Relaxed surfaces of Tl2Rh2O7 (Fd-3m)

Miller indices refer to the conventional cell with roughly a = 10.1 Å. A slab's termination, or an adsorbate's site, needn't be the most stable one. Unless it was free, the lattice is the bulk crystal's, which may come from another functional.

A (111) slab with O added as an adsorbate (O29Rh8Tl8, net moment 5.7 μB), relaxed in RPBE with the first 30 atoms held:
45
Lattice="7.3341 0 0 -3.6671 6.3515 0 0 0 24.8795" pbc="T T F"
O 4.053 0.223 6.019
O 6.948 0.223 6.019
O 5.501 2.73 6.019
O 1.834 3.176 6.114
Rh 5.501 1.059 6.891
Tl 1.834 1.13 7.009
Tl 0.062 4.198 7.009
Tl 3.605 4.198 7.009
O -1.834 5.293 7.598
O -0.332 1.926 8.044
O 3.999 1.926 8.044
O 1.834 5.676 8.044
O 1.834 1.468 9.523
O 0.354 4.03 9.523
O 3.313 4.03 9.523
Rh 0 2.117 9.982
Rh 3.667 2.117 9.982
Tl -1.834 5.293 9.982
Rh 1.834 5.293 9.982
O 4.021 0.205 10.441
O 6.98 0.205 10.441
O 5.501 2.767 10.441
O 0.354 2.322 11.938
O 3.313 2.322 11.938
O 1.834 4.884 11.938
O -1.834 5.293 12.228
Tl 0 0 12.976
Tl 3.667 0 12.976
Tl -1.834 3.176 12.976
Rh 1.834 3.176 12.976
O 5.486 1.067 13.703
O 1.84 1.422 13.963
O 3.356 4.047 13.963
O 0.369 4.022 14.058
O -3.332 6.158 15.535
O -1.877 3.56 15.577
O -0.355 6.197 15.577
Rh 1.813 1.135 15.863
Rh 3.59 4.214 15.863
Tl 5.501 1.058 16.102
Rh -0.021 4.247 16.084
O 0.38 2.304 16.399
O 3.228 2.371 16.356
O 1.862 4.87 16.399
O -0.514 4.531 17.774

A (111) slab with O added as an adsorbate (O29Rh8Tl8, net moment 5.3 μB), relaxed in RPBE with the first 32 atoms held:
45
Lattice="7.3341 0 0 -3.6671 6.3515 0 0 0 24.8795" pbc="T T F"
O 0.414 2.356 6.007
O 3.254 2.356 6.007
O 1.834 4.815 6.007
Tl 5.501 1.059 6.229
Rh 1.834 1.117 6.451
Rh 0.051 4.205 6.451
Rh 3.616 4.205 6.451
O -1.834 3.583 6.619
O -3.314 6.148 6.619
O -0.353 6.148 6.619
O 1.834 1.405 8.379
O 0.3 4.061 8.379
O 3.367 4.061 8.379
O 5.501 1.059 8.622
Tl 0 0 9.403
Tl 3.667 0 9.403
Tl -1.834 3.176 9.403
Rh 1.834 3.176 9.403
O -1.834 5.293 10.152
O 0.354 2.322 10.441
O 3.313 2.322 10.441
O 1.834 4.884 10.441
O 4.021 0.205 11.938
O 6.98 0.205 11.938
O 5.501 2.767 11.938
Rh 0 2.117 12.398
Rh 3.667 2.117 12.398
Tl -1.834 5.293 12.398
Rh 1.834 5.293 12.398
O 1.834 1.468 12.857
O 0.354 4.03 12.857
O 3.313 4.03 12.857
O -0.311 1.938 14.298
O 4 1.825 14.407
O 1.747 5.727 14.407
O -1.904 5.252 14.628
Tl 1.775 1.137 15.332
Tl 0.038 4.145 15.332
Tl 3.661 4.231 15.436
Rh 5.648 1.144 15.462
O 1.933 3.233 16.218
O 7.146 0.295 16.325
O 5.662 2.866 16.325
O -0.277 6.191 16.815
O 4.521 0.493 17.012

A (111) slab with Cl added as an adsorbate (ClO28Rh8Tl8, net moment 8.2 μB), relaxed in RPBE with the first 30 atoms held:
45
Lattice="7.3341 0 0 -3.6671 6.3515 0 0 0 24.8795" pbc="T T F"
O 4.053 0.223 6.019
O 6.948 0.223 6.019
O 5.501 2.73 6.019
O 1.834 3.176 6.114
Rh 5.501 1.059 6.891
Tl 1.834 1.13 7.009
Tl 0.062 4.198 7.009
Tl 3.605 4.198 7.009
O -1.834 5.293 7.598
O -0.332 1.926 8.044
O 3.999 1.926 8.044
O 1.834 5.676 8.044
O 1.834 1.468 9.523
O 0.354 4.03 9.523
O 3.313 4.03 9.523
Rh 0 2.117 9.982
Rh 3.667 2.117 9.982
Tl -1.834 5.293 9.982
Rh 1.834 5.293 9.982
O 4.021 0.205 10.441
O 6.98 0.205 10.441
O 5.501 2.767 10.441
O 0.354 2.322 11.938
O 3.313 2.322 11.938
O 1.834 4.884 11.938
O -1.834 5.293 12.228
Tl 0 0 12.976
Tl 3.667 0 12.976
Tl -1.834 3.176 12.976
Rh 1.834 3.176 12.976
O 5.499 1.058 13.702
O 1.833 1.429 13.973
O 0.32 4.049 13.973
O 3.313 4.03 14.007
O -1.813 3.577 15.529
O -3.309 6.168 15.529
O -0.345 6.152 15.598
Rh 1.841 1.122 15.881
Rh 0.059 4.208 15.882
Rh 3.662 4.231 15.99
Tl 5.502 1.059 16.14
O 0.418 2.358 16.344
O 3.274 2.341 16.356
O 1.831 4.84 16.356
Cl 4.416 4.667 18.179

A (111) slab with Cl added as an adsorbate (ClO28Rh8Tl8, net moment 8.5 μB), relaxed in RPBE with the first 30 atoms held:
45
Lattice="7.3341 0 0 -3.6671 6.3515 0 0 0 24.8795" pbc="T T F"
O 4.053 0.223 6.019
O 6.948 0.223 6.019
O 5.501 2.73 6.019
O 1.834 3.176 6.114
Rh 5.501 1.059 6.891
Tl 1.834 1.13 7.009
Tl 0.062 4.198 7.009
Tl 3.605 4.198 7.009
O -1.834 5.293 7.598
O -0.332 1.926 8.044
O 3.999 1.926 8.044
O 1.834 5.676 8.044
O 1.834 1.468 9.523
O 0.354 4.03 9.523
O 3.313 4.03 9.523
Rh 0 2.117 9.982
Rh 3.667 2.117 9.982
Tl -1.834 5.293 9.982
Rh 1.834 5.293 9.982
O 4.021 0.205 10.441
O 6.98 0.205 10.441
O 5.501 2.767 10.441
O 0.354 2.322 11.938
O 3.313 2.322 11.938
O 1.834 4.884 11.938
O -1.834 5.293 12.228
Tl 0 0 12.976
Tl 3.667 0 12.976
Tl -1.834 3.176 12.976
Rh 1.834 3.176 12.976
O 5.493 1.063 13.692
O 1.865 1.474 14.007
O 0.327 4.046 13.974
O 3.323 3.999 14.007
O -3.323 6.153 15.34
O -1.819 3.578 15.541
O -0.341 6.137 15.541
Rh 1.812 1.05 15.927
Rh 0.069 4.195 15.882
Rh 3.664 4.257 15.927
Tl 5.462 1.081 16.129
O 0.389 2.33 16.359
O 3.258 2.353 16.42
O 1.844 4.849 16.359
Cl -2.488 5.671 17.918
